Relaxed crystal structures

CuTcO4 (I41/a), relaxed in r2SCAN+U:
{"group": "I4_1/a", "origin": 2, "cell": {"a": 4.578, "c": 15.465}, "sites": [["Tc", "4a", 0, 0.25, 0.125], ["Cu", "4b", 0, 0.25, 0.625], ["O", "16f", 0.2131, 0.0161, 0.1861]]}

PbCu2O2 (C2/c), relaxed in PBEsol:
{"group": "C2/c", "cell": {"a": 8.059, "b": 8.19, "c": 5.92, "beta": 131.72}, "sites": [["Pb", "4e", 0, 0.3663, 0.25], ["Cu", "4a", 0, 0, 0], ["Cu", "4c", 0.25, 0.25, 0], ["O", "8f", 0.2864, 0.0686, 0.2114]]}
